Relaxed structures: amorphous B0.5Hf0.5O1.27N0.32 on GaN

The learned potential PET-MAD made the insulator by melting and quenching. DFT then relaxed each cell, the stacks only partly.

A periodic stack with two interfaces, and hydrogen caps where the channel is cut (B23Ga120H18Hf23N137O64), relaxed in r2SCAN:
385
Lattice="9.5674 5.5237 0 -9.5674 5.5237 0 0 0 44.9738" pbc="T T T"
Ga 0.064 5.557 0.016
Ga 6.386 5.588 0.007
Ga 1.595 8.227 -0.004
Ga -1.621 8.334 0.05
Ga 0.022 0.038 0.066
Ga 4.818 8.249 0.172
N 0.048 1.886 0.637
N -4.832 4.587 0.642
N -1.551 4.644 0.602
N 1.635 4.619 0.625
N 4.823 4.599 0.637
N -6.354 7.28 0.576
N -3.18 7.333 0.594
N -0.028 7.386 0.645
N 1.588 10.088 0.603
N -3.085 1.915 0.67
N 7.977 4.646 0.663
N 3.201 7.328 0.662
Ga -6.373 7.345 2.545
Ga -3.163 1.851 2.603
Ga 0.002 1.857 2.583
Ga -7.964 4.6 2.568
Ga -4.799 4.612 2.588
Ga -1.589 4.605 2.565
Ga 1.604 4.606 2.578
Ga 4.786 4.603 2.572
Ga 7.971 4.613 2.602
Ga -3.193 7.36 2.567
Ga -0.005 7.368 2.597
Ga 3.185 7.351 2.6
N 0 0 3.237
N -4.784 2.762 3.237
N -1.595 2.762 3.237
N 1.595 2.762 3.237
N 4.784 2.762 3.237
N -6.378 5.524 3.237
N -3.189 5.524 3.237
N 0 5.524 3.237
N 3.189 5.524 3.237
N 6.378 5.524 3.237
N -1.595 8.286 3.237
N 1.595 8.286 3.237
Ga 0 0 5.194
Ga -4.784 2.762 5.194
Ga -1.595 2.762 5.194
Ga 1.595 2.762 5.194
Ga 4.784 2.762 5.194
Ga -6.378 5.524 5.194
Ga -3.189 5.524 5.194
Ga 0 5.524 5.194
Ga 3.189 5.524 5.194
Ga 6.378 5.524 5.194
Ga -1.595 8.286 5.194
Ga 1.595 8.286 5.194
N -3.189 1.841 5.835
N 0 1.841 5.835
N 3.189 1.841 5.835
N -7.973 4.603 5.835
N -4.784 4.603 5.835
N -1.595 4.603 5.835
N 1.595 4.603 5.835
N 4.784 4.603 5.835
N 7.973 4.603 5.835
N -3.189 7.365 5.835
N 0 7.365 5.835
N 3.189 7.365 5.835
Ga -3.189 1.841 7.792
Ga 0 1.841 7.792
Ga 3.189 1.841 7.792
Ga -7.973 4.603 7.792
Ga -4.784 4.603 7.792
Ga -1.595 4.603 7.792
Ga 1.595 4.603 7.792
Ga 4.784 4.603 7.792
Ga 7.973 4.603 7.792
Ga -3.189 7.365 7.792
Ga 0 7.365 7.792
Ga 3.189 7.365 7.792
N 0 0 8.432
N -4.784 2.762 8.432
N -1.595 2.762 8.432
N 1.595 2.762 8.432
N 4.784 2.762 8.432
N -6.378 5.524 8.432
N -3.189 5.524 8.432
N 0 5.524 8.432
N 3.189 5.524 8.432
N 6.378 5.524 8.432
N -1.595 8.286 8.432
N 1.595 8.286 8.432
Ga 0 0 10.389
Ga -4.784 2.762 10.389
Ga -1.595 2.762 10.389
Ga 1.595 2.762 10.389
Ga 4.784 2.762 10.389
Ga -6.378 5.524 10.389
Ga -3.189 5.524 10.389
Ga 0 5.524 10.389
Ga 3.189 5.524 10.389
Ga 6.378 5.524 10.389
Ga -1.595 8.286 10.389
Ga 1.595 8.286 10.389
N -3.189 1.841 11.029
N 0 1.841 11.029
N 3.189 1.841 11.029
N -7.973 4.603 11.029
N -4.784 4.603 11.029
N -1.595 4.603 11.029
N 1.595 4.603 11.029
N 4.784 4.603 11.029
N 7.973 4.603 11.029
N -3.189 7.365 11.029
N 0 7.365 11.029
N 3.189 7.365 11.029
H -3.189 1.841 12.049
H 0 1.841 12.049
H 3.189 1.841 12.049
H -7.973 4.603 12.049
H -1.595 4.603 12.049
H 4.784 4.603 12.049
H -3.189 7.365 12.049
H 0 7.365 12.049
H 3.189 7.365 12.049
H -3.189 1.841 16.009
H 0 1.841 16.009
H 3.189 1.841 16.009
H -7.973 4.603 16.009
H -1.595 4.603 16.009
H 4.784 4.603 16.009
H -3.189 7.365 16.009
H 0 7.365 16.009
H 3.189 7.365 16.009
N -3.189 1.841 17.029
N 0 1.841 17.029
N 3.189 1.841 17.029
N -7.973 4.603 17.029
N -4.784 4.603 17.029
N -1.595 4.603 17.029
N 1.595 4.603 17.029
N 4.784 4.603 17.029
N 7.973 4.603 17.029
N -3.189 7.365 17.029
N 0 7.365 17.029
N 3.189 7.365 17.029
Ga 0 0 17.669
Ga -4.784 2.762 17.669
Ga -1.595 2.762 17.669
Ga 1.595 2.762 17.669
Ga 4.784 2.762 17.669
Ga -6.378 5.524 17.669
Ga -3.189 5.524 17.669
Ga 0 5.524 17.669
Ga 3.189 5.524 17.669
Ga 6.378 5.524 17.669
Ga -1.595 8.286 17.669
Ga 1.595 8.286 17.669
N 0 0 19.626
N -4.784 2.762 19.626
N -1.595 2.762 19.626
N 1.595 2.762 19.626
N 4.784 2.762 19.626
N -6.378 5.524 19.626
N -3.189 5.524 19.626
N 0 5.524 19.626
N 3.189 5.524 19.626
N 6.378 5.524 19.626
N -1.595 8.286 19.626
N 1.595 8.286 19.626
Ga -3.189 1.841 20.266
Ga 0 1.841 20.266
Ga 3.189 1.841 20.266
Ga -7.973 4.603 20.266
Ga -4.784 4.603 20.266
Ga -1.595 4.603 20.266
Ga 1.595 4.603 20.266
Ga 4.784 4.603 20.266
Ga 7.973 4.603 20.266
Ga -3.189 7.365 20.266
Ga 0 7.365 20.266
Ga 3.189 7.365 20.266
N -3.189 1.841 22.223
N 0 1.841 22.223
N 3.189 1.841 22.223
N -7.973 4.603 22.223
N -4.784 4.603 22.223
N -1.595 4.603 22.223
N 1.595 4.603 22.223
N 4.784 4.603 22.223
N 7.973 4.603 22.223
N -3.189 7.365 22.223
N 0 7.365 22.223
N 3.189 7.365 22.223
Ga 0 0 22.863
Ga -4.784 2.762 22.863
Ga -1.595 2.762 22.863
Ga 1.595 2.762 22.863
Ga 4.784 2.762 22.863
Ga -6.378 5.524 22.863
Ga -3.189 5.524 22.863
Ga 0 5.524 22.863
Ga 3.189 5.524 22.863
Ga 6.378 5.524 22.863
Ga -1.595 8.286 22.863
Ga 1.595 8.286 22.863
N 0 0 24.82
N -4.784 2.762 24.82
N -1.595 2.762 24.82
N 1.595 2.762 24.82
N 4.784 2.762 24.82
N -6.378 5.524 24.82
N -3.189 5.524 24.82
N 0 5.524 24.82
N 3.189 5.524 24.82
N 6.378 5.524 24.82
N -1.595 8.286 24.82
N 1.595 8.286 24.82
Ga 4.789 4.598 25.433
Ga -3.185 7.367 25.418
Ga 0.017 1.827 25.472
Ga -4.785 4.614 25.474
Ga -1.597 4.627 25.469
Ga 1.588 4.597 25.457
Ga 7.96 4.608 25.518
Ga 6.357 7.346 25.457
Ga -6.378 7.363 25.502
Ga 0.001 7.366 25.473
Ga 3.181 7.395 25.48
Ga 1.59 10.11 25.495
N 4.761 4.59 27.339
N -3.172 7.365 27.297
N -4.787 4.648 27.406
N 1.573 4.593 27.391
N -0.025 7.331 27.409
N 6.35 7.327 27.439
N 3.171 7.453 27.444
N -0.006 1.816 27.481
N -1.609 4.613 27.533
N 7.917 4.626 27.511
N -6.399 7.346 27.49
N 1.549 10.072 27.462
Ga -1.627 2.737 27.811
Ga 3.184 5.55 27.874
Ga -4.744 8.277 27.998
Ga -4.762 2.813 28.115
Ga -6.421 5.483 28.07
Ga 0.032 5.523 28.109
Ga -3.227 5.617 28.076
Ga -1.633 8.26 28.074
Ga -0.022 11.004 28.139
Ga 1.602 2.783 28.169
Ga 6.27 5.484 28.177
Ga 1.504 8.216 28.177
O 3.276 5.761 29.658
O -4.214 8.413 29.708
O -4.259 3.24 29.815
O -6.423 5.078 29.92
O -3.419 6.108 29.908
N -1.721 8.003 29.912
O 1.424 2.879 29.953
O 0.364 5.494 29.985
O 5.68 5.56 29.959
O 0.371 10.758 29.953
N 1.019 7.871 30.239
B 4.361 5.335 30.333
B -3.185 7.721 30.366
B 1.209 6.414 30.671
B -0.581 7.872 30.73
Hf -4.559 4.788 30.939
Hf 1.936 9.597 31.197
B -0.317 10.854 31.182
O 7.933 5.444 31.25
Hf 0.779 3.871 31.498
O 4.216 4.678 31.52
O 1.792 5.865 31.766
N -3.357 7.952 31.919
O -0.726 2.641 31.983
Hf 6.345 4.602 32.115
O -0.649 7.627 32.054
O 0.572 10.56 32.22
O -5.952 3.883 32.267
O -3.112 4.603 32.361
N -5.175 6.393 32.786
B -4.541 7.692 32.793
Hf -2.115 6.458 32.944
O 2.047 3.476 33.015
N -0.556 5.095 33.016
O 5.248 5.959 33.223
Hf 3.295 5.244 33.324
Hf -1.708 3.344 33.484
N 4.604 3.184 33.82
O 7.404 4.673 33.845
O 2.873 7.241 33.881
Hf -4.804 4.433 34.016
Hf 2.82 1.744 34.065
O -3.604 2.737 34.091
B 0.164 5.018 34.241
B 1.618 7.147 34.341
O 0.866 1.356 34.56
O 1.273 5.757 34.593
O 0.73 8.14 34.577
O -2.955 5.298 34.737
O -2.14 7.444 34.717
O -6.345 5.348 34.904
Hf 6.1 6.343 34.98
O -1.441 1.742 35.089
O -0.323 3.997 35.05
Hf -0.92 9.09 35.11
B -0.234 0.951 35.181
O 4.071 5.374 35.504
B -2.655 6.369 35.705
Hf 5.02 3.297 35.908
O 3.279 2.14 36
O 9.197 5.344 35.969
O 6.64 4.689 36.286
O -3.847 6.92 36.333
O -4.789 4.082 36.364
O 5.664 7.424 36.612
O -1.61 5.957 36.674
Hf -5.8 5.847 36.836
Hf -1.082 3.447 36.878
B 3.575 5.3 36.901
O -1.038 8.258 36.939
B -3.922 3.198 36.969
O 4.071 4.186 37.473
O -7.589 5.493 37.542
B -0.957 6.962 37.464
N 2.671 6.184 37.584
B 2.317 7.451 37.732
O 0.462 3.969 37.816
O -2.936 3.675 37.861
O -1.191 1.761 37.978
Hf 7.727 5.241 37.952
B 1.312 9.978 38.033
N 1.832 8.627 38.121
N -0.265 6.657 38.685
O 0.053 10.104 38.68
O -5.123 5.946 38.816
O -2.846 9.393 38.972
O 6.316 6.411 39.069
Hf 0.918 5.054 39.357
B -4.851 7.002 39.479
Hf -2.291 2.608 39.766
B 5.639 3.783 39.831
Hf 0.432 8.304 39.803
N -4.653 8.099 40.147
B 5.595 6.18 40.265
O -0.572 3.939 40.413
O -3.086 4.306 40.636
N 5.178 4.895 40.631
O 1.969 3.782 40.662
O -1.062 1.333 40.844
O 1.065 6.664 41.011
O -1.061 9.084 41.021
N 1.979 9.4 40.994
N 5.634 7.37 41.122
O -7.716 6.42 41.152
B -7.324 5.211 41.548
Hf 0.668 2.466 41.661
O -1.784 6.928 41.682
Hf 3.719 3.862 41.907
Hf -4.619 3.984 41.969
Hf -1.647 4.974 42.02
B -1.57 8.188 41.995
Hf 8.076 5.35 42.105
B 1.016 6.784 42.42
B 2.163 9.028 42.368
B 5.657 6.994 42.553
N -6.551 4.744 42.841
O -0.964 3.23 43.024
O 4.753 2.768 43.113
O 1.879 2.876 43.136
N -3.366 4.944 43.127
O 3.332 5.373 43.069
O 0.219 5.82 43.069
N 6.464 6.002 43.136
N 1.57 7.949 43.081
O -0.005 0.307 43.194
O -1.714 8.845 43.19
O 4.874 7.936 43.274
Ga -6.413 5.432 44.783
Ga -1.483 2.828 44.855
Ga -3.226 5.472 44.938
Ga 3.244 5.506 44.89
Ga -4.771 8.269 44.913
Ga 1.664 2.771 44.957

A periodic stack with two interfaces, and hydrogen caps where the channel is cut (B23Ga120H18Hf23N137O64), relaxed in r2SCAN:
385
Lattice="9.5674 5.5237 0 -9.5674 5.5237 0 0 0 44.9175" pbc="T T T"
Ga 3.174 5.5 0.006
Ga 6.348 5.476 0.021
Ga -6.4 5.503 0.082
Ga -0.047 5.462 0.074
Ga -4.829 8.233 0.098
Ga 1.551 8.225 0.084
Ga 4.747 8.263 0.186
N -0.051 1.885 0.45
N -1.675 4.57 0.613
N 1.581 4.577 0.635
N -3.201 7.339 0.619
N 1.547 10.105 0.626
N -4.806 4.599 0.67
N 4.76 4.564 0.655
N -6.436 7.322 0.708
N -0.055 7.336 0.665
N 3.144 7.338 0.703
N 6.367 7.321 0.651
N -1.61 10.101 0.666
Ga -0.011 1.862 2.508
Ga -3.173 1.835 2.59
Ga 3.175 1.839 2.621
Ga -4.779 4.614 2.606
Ga -1.616 4.591 2.557
Ga 1.596 4.596 2.582
Ga 4.783 4.602 2.597
Ga -3.185 7.355 2.576
Ga -0.012 7.362 2.604
Ga 3.18 7.357 2.629
Ga -1.595 10.12 2.6
Ga 1.587 10.126 2.592
N 0 0 3.237
N -4.784 2.762 3.237
N -1.595 2.762 3.237
N 1.595 2.762 3.237
N 4.784 2.762 3.237
N -6.378 5.524 3.237
N -3.189 5.524 3.237
N 0 5.524 3.237
N 3.189 5.524 3.237
N 6.378 5.524 3.237
N -1.595 8.286 3.237
N 1.595 8.286 3.237
Ga 0 0 5.194
Ga -4.784 2.762 5.194
Ga -1.595 2.762 5.194
Ga 1.595 2.762 5.194
Ga 4.784 2.762 5.194
Ga -6.378 5.524 5.194
Ga -3.189 5.524 5.194
Ga 0 5.524 5.194
Ga 3.189 5.524 5.194
Ga 6.378 5.524 5.194
Ga -1.595 8.286 5.194
Ga 1.595 8.286 5.194
N -3.189 1.841 5.835
N 0 1.841 5.835
N 3.189 1.841 5.835
N -7.973 4.603 5.835
N -4.784 4.603 5.835
N -1.595 4.603 5.835
N 1.595 4.603 5.835
N 4.784 4.603 5.835
N 7.973 4.603 5.835
N -3.189 7.365 5.835
N 0 7.365 5.835
N 3.189 7.365 5.835
Ga -3.189 1.841 7.792
Ga 0 1.841 7.792
Ga 3.189 1.841 7.792
Ga -7.973 4.603 7.792
Ga -4.784 4.603 7.792
Ga -1.595 4.603 7.792
Ga 1.595 4.603 7.792
Ga 4.784 4.603 7.792
Ga 7.973 4.603 7.792
Ga -3.189 7.365 7.792
Ga 0 7.365 7.792
Ga 3.189 7.365 7.792
N 0 0 8.432
N -4.784 2.762 8.432
N -1.595 2.762 8.432
N 1.595 2.762 8.432
N 4.784 2.762 8.432
N -6.378 5.524 8.432
N -3.189 5.524 8.432
N 0 5.524 8.432
N 3.189 5.524 8.432
N 6.378 5.524 8.432
N -1.595 8.286 8.432
N 1.595 8.286 8.432
Ga 0 0 10.389
Ga -4.784 2.762 10.389
Ga -1.595 2.762 10.389
Ga 1.595 2.762 10.389
Ga 4.784 2.762 10.389
Ga -6.378 5.524 10.389
Ga -3.189 5.524 10.389
Ga 0 5.524 10.389
Ga 3.189 5.524 10.389
Ga 6.378 5.524 10.389
Ga -1.595 8.286 10.389
Ga 1.595 8.286 10.389
N -3.189 1.841 11.029
N 0 1.841 11.029
N 3.189 1.841 11.029
N -7.973 4.603 11.029
N -4.784 4.603 11.029
N -1.595 4.603 11.029
N 1.595 4.603 11.029
N 4.784 4.603 11.029
N 7.973 4.603 11.029
N -3.189 7.365 11.029
N 0 7.365 11.029
N 3.189 7.365 11.029
H -3.189 1.841 12.049
H 0 1.841 12.049
H 3.189 1.841 12.049
H -7.973 4.603 12.049
H -1.595 4.603 12.049
H 4.784 4.603 12.049
H -3.189 7.365 12.049
H 0 7.365 12.049
H 3.189 7.365 12.049
H -3.189 1.841 16.009
H 0 1.841 16.009
H 3.189 1.841 16.009
H -7.973 4.603 16.009
H -1.595 4.603 16.009
H 4.784 4.603 16.009
H -3.189 7.365 16.009
H 0 7.365 16.009
H 3.189 7.365 16.009
N -3.189 1.841 17.029
N 0 1.841 17.029
N 3.189 1.841 17.029
N -7.973 4.603 17.029
N -4.784 4.603 17.029
N -1.595 4.603 17.029
N 1.595 4.603 17.029
N 4.784 4.603 17.029
N 7.973 4.603 17.029
N -3.189 7.365 17.029
N 0 7.365 17.029
N 3.189 7.365 17.029
Ga 0 0 17.669
Ga -4.784 2.762 17.669
Ga -1.595 2.762 17.669
Ga 1.595 2.762 17.669
Ga 4.784 2.762 17.669
Ga -6.378 5.524 17.669
Ga -3.189 5.524 17.669
Ga 0 5.524 17.669
Ga 3.189 5.524 17.669
Ga 6.378 5.524 17.669
Ga -1.595 8.286 17.669
Ga 1.595 8.286 17.669
N 0 0 19.626
N -4.784 2.762 19.626
N -1.595 2.762 19.626
N 1.595 2.762 19.626
N 4.784 2.762 19.626
N -6.378 5.524 19.626
N -3.189 5.524 19.626
N 0 5.524 19.626
N 3.189 5.524 19.626
N 6.378 5.524 19.626
N -1.595 8.286 19.626
N 1.595 8.286 19.626
Ga -3.189 1.841 20.266
Ga 0 1.841 20.266
Ga 3.189 1.841 20.266
Ga -7.973 4.603 20.266
Ga -4.784 4.603 20.266
Ga -1.595 4.603 20.266
Ga 1.595 4.603 20.266
Ga 4.784 4.603 20.266
Ga 7.973 4.603 20.266
Ga -3.189 7.365 20.266
Ga 0 7.365 20.266
Ga 3.189 7.365 20.266
N -3.189 1.841 22.223
N 0 1.841 22.223
N 3.189 1.841 22.223
N -7.973 4.603 22.223
N -4.784 4.603 22.223
N -1.595 4.603 22.223
N 1.595 4.603 22.223
N 4.784 4.603 22.223
N 7.973 4.603 22.223
N -3.189 7.365 22.223
N 0 7.365 22.223
N 3.189 7.365 22.223
Ga 0 0 22.863
Ga -4.784 2.762 22.863
Ga -1.595 2.762 22.863
Ga 1.595 2.762 22.863
Ga 4.784 2.762 22.863
Ga -6.378 5.524 22.863
Ga -3.189 5.524 22.863
Ga 0 5.524 22.863
Ga 3.189 5.524 22.863
Ga 6.378 5.524 22.863
Ga -1.595 8.286 22.863
Ga 1.595 8.286 22.863
N 0 0 24.82
N -4.784 2.762 24.82
N -1.595 2.762 24.82
N 1.595 2.762 24.82
N 4.784 2.762 24.82
N -6.378 5.524 24.82
N -3.189 5.524 24.82
N 0 5.524 24.82
N 3.189 5.524 24.82
N 6.378 5.524 24.82
N -1.595 8.286 24.82
N 1.595 8.286 24.82
Ga 1.611 4.62 25.434
Ga -3.204 7.367 25.438
Ga -1.587 10.13 25.426
Ga -0.018 1.83 25.473
Ga -3.187 1.863 25.468
Ga -7.968 4.612 25.497
Ga -4.783 4.61 25.489
Ga -1.581 4.602 25.518
Ga 4.783 4.603 25.45
Ga -6.365 7.356 25.463
Ga 0.013 7.357 25.473
Ga 3.198 7.377 25.455
N 1.714 4.65 27.348
N -0.009 1.815 27.429
N -3.169 1.91 27.402
N 4.832 4.628 27.394
N -6.343 7.367 27.425
N -3.229 7.4 27.378
N 0.033 7.365 27.446
N 3.238 7.444 27.382
N -1.565 10.114 27.351
N -7.944 4.638 27.472
N -1.53 4.635 27.525
N -4.745 4.667 27.454
Ga 1.612 2.79 27.85
Ga 6.432 5.572 27.929
Ga -1.598 8.279 27.898
Ga -3.145 5.587 28.041
Ga 3.306 5.623 28.047
Ga -4.747 2.827 28.098
Ga 4.766 2.825 28.074
Ga 0.142 5.527 28.144
Ga 1.642 8.305 28.056
Ga -0.018 11.01 28.106
Ga -1.578 2.756 28.189
Ga -6.345 5.552 28.158
O 1.487 2.867 29.685
O 6.71 5.732 29.71
O -1.967 8.165 29.744
O 3.857 6.154 29.793
O -4.433 3.123 29.925
N 0.767 5.334 29.925
O -3.194 6.038 29.946
O 1.785 8.214 29.894
O -0.203 10.553 29.941
O -1.48 2.617 30.012
O 4.455 3.027 29.962
O -6.264 5.593 30.028
B 0.934 3.996 30.348
B -2.576 7.15 30.477
B 4.41 4.097 30.894
Hf 2.2 6.367 31.062
Hf 5.618 6.925 31.062
Hf -1.985 9.88 31.11
Hf -4.596 4.832 31.295
Hf 1.357 9.75 31.274
Hf 2.783 2.104 31.356
O 3.141 4.294 31.402
Hf -0.485 1.734 31.498
O 5.498 4.603 31.522
O 0.679 3.557 31.629
O 1.333 0.777 31.672
O -2.54 7.501 31.805
O 7.374 6.246 32.094
O -5.288 6.673 32.23
O 3.886 7.08 32.249
O 1.393 7.881 32.224
O -3.667 3.108 32.34
N -0.403 9.649 32.338
O -6.17 3.918 32.364
N -3.025 5.287 32.669
B -2.949 6.679 32.936
B 3.847 8.26 33.008
O 1.043 5.847 33.06
B 0.776 7.203 33.249
B -3.077 4.015 33.299
N -0.575 2.38 33.41
O 2.497 2.666 33.381
Hf 0.828 3.793 33.729
B -0.43 9.336 33.761
O -3.347 7.359 34.016
N 0.104 8.031 34.233
Hf -5.309 7.555 34.263
O 4.096 8.227 34.384
Hf -1.718 1.096 34.462
O 5.834 6.507 34.468
O -2.862 3.57 34.559
O -0.978 10.294 34.586
B 5.189 7.553 35.027
O 4.332 3.745 35.181
O 0.329 4.683 35.415
N -6.038 6.217 35.62
B 0.579 7.892 35.623
O 1.059 1.357 35.875
O -1.789 5.635 35.932
B -0.445 5.699 35.922
O 1.531 8.738 36.101
O -1.236 2.08 36.198
B -7.307 6.453 36.309
O 0.196 6.852 36.424
N 5.378 7.898 36.446
Hf -2.641 4.006 36.637
B -0.003 1.684 36.83
Hf 4.369 4.853 36.757
O 3.165 6.398 36.798
B -5.636 5.766 36.949
Hf 3.269 8.331 36.947
N -4.518 5.056 37.444
N 6.138 5.639 37.498
B 6.038 7.075 37.481
O -6.928 6.098 37.638
O -0.252 0.515 37.763
O 0.607 2.703 37.75
O -1.197 4.271 38.098
O 4.143 3.505 38.169
O -0.845 8.838 38.23
O -2.959 2.362 38.473
B -0.213 3.508 38.554
Hf 7.751 4.949 38.625
O 1.309 5.806 38.811
N 2.583 8.647 38.841
B -4.319 5.31 38.885
Hf 0.541 7.782 39.086
O -3.194 6.106 39.244
Hf 0.709 1.224 39.442
B -6.211 3.821 39.849
O -0.081 3.078 39.885
N -5.174 4.847 39.899
B 2.05 5.833 39.903
Hf 4.561 3.806 40.008
B -2.153 5.739 40.095
O 6.568 4.081 40.241
O 3.365 5.436 40.194
N 8.452 6.093 40.302
O -1.082 6.63 40.275
Hf -2.238 2.48 40.41
O -7.723 5.775 40.668
N -2.246 4.539 40.873
O 1.588 6.663 40.935
O 0.137 8.929 40.866
N 3.726 2.358 41.08
N 5.6 7.26 41.228
O 3.085 8.941 41.19
Hf -5.086 5.954 41.745
Hf 3.572 6.99 41.82
Hf 7.827 4.625 41.866
Hf -0.16 7.064 42.109
Hf 1.521 9.984 42.074
B -2.615 4.43 42.244
B -3.694 2.371 42.488
B 3.379 2.644 42.491
N -2.393 3.005 42.81
N -3.411 5.451 42.886
O 2.155 2.863 43.023
O -1.5 8.332 43.001
O -0.077 10.78 43.045
O 6.6 5.325 43.131
O -6.474 5.387 43.115
O 3.368 5.622 43.132
O 1.474 8.105 43.127
O -0.178 5.509 43.184
O -5.027 7.882 43.226
O 4.721 8.072 43.266
Ga -1.735 2.795 44.693
Ga 1.638 2.769 44.807
Ga -3.241 5.517 44.78
Ga 9.508 5.517 44.913
Ga -1.631 8.277 44.911
